Relaxed point defects in Ag2HgSe2 (P21/c)

Each is one defect in a periodic cell, named by the atoms that it adds and removes. Nearby atoms may have rearranged, and its site needn't be the most stable one. Unless it was free, the lattice is the bulk crystal's, which may come from another functional.

One Ag vacancy (Ag23Hg12Se24), relaxed in r2SCAN:
59
Lattice="-6.4422 8.2292 -6.513 -6.4422 -8.2292 -6.513 -6.3515 -8.2292 6.6173" pbc="T T T"
Ag -11.093 -1.256 -10.27
Hg -13.936 -4.119 -9.691
Se -9.293 -1.069 -8.225
Se -13.523 -1.007 -8.219
Se -11.043 -5.158 -8.012
Se -15.358 -5.225 -7.926
Ag -12.124 -2.876 -7.062
Ag -7.852 -2.858 -7
Ag -7.941 5.334 -6.98
Hg -10.688 0.001 -6.41
Ag -13.508 -5.28 -5.859
Ag -9.26 -5.349 -5.939
Ag -9.313 2.863 -5.912
Se -10.329 -3.051 -4.984
Se -6.083 5.174 -4.977
Se -6.084 -3.068 -4.95
Se -14.608 -3.026 -4.943
Se -12.184 -7.226 -4.762
Se -7.86 -7.203 -4.769
Se -7.824 1.075 -4.721
Se -16.398 -7.168 -4.63
Ag -4.643 -1.176 -3.898
Ag -13.11 -1.204 -3.825
Ag -8.909 -1.227 -3.761
Ag -8.941 -9.485 -3.662
Ag -13.255 -9.466 -3.574
Hg -11.744 -4.1 -3.176
Hg -3.221 -4.091 -3.245
Hg -7.493 -4.137 -3.136
Ag -10.355 -6.838 -2.895
Ag -6.024 -6.958 -2.768
Ag -10.348 1.28 -2.767
Ag -6.025 1.216 -2.642
Ag -14.624 -6.976 -2.545
Se -2.835 -1.082 -1.785
Se -11.318 -9.239 -1.695
Se -11.315 -1.113 -1.684
Se -7.115 -1.069 -1.697
Se -4.647 -5.161 -1.476
Se -13.151 -13.389 -1.391
Se -8.95 -5.264 -1.422
Se -13.183 -5.148 -1.388
Ag -9.958 -11.112 -0.502
Ag -5.87 -3.01 -0.436
Ag -9.893 -2.906 -0.408
Hg -4.312 -0.04 -0.039
Hg -12.712 -8.18 0.114
Hg -8.403 -8.055 0.085
Hg -8.558 -0.063 0.113
Hg -12.791 -0.048 0.061
Ag -11.341 -13.565 0.649
Ag -11.323 -5.318 0.621
Se -3.896 -3.021 1.522
Se -8.059 -3.047 1.569
Se -5.717 -7.116 1.803
Se -9.904 -7.117 1.875
Hg -9.503 -4.155 3.301
Hg -5.333 -4.106 3.289
Ag -8.046 -7.052 3.928
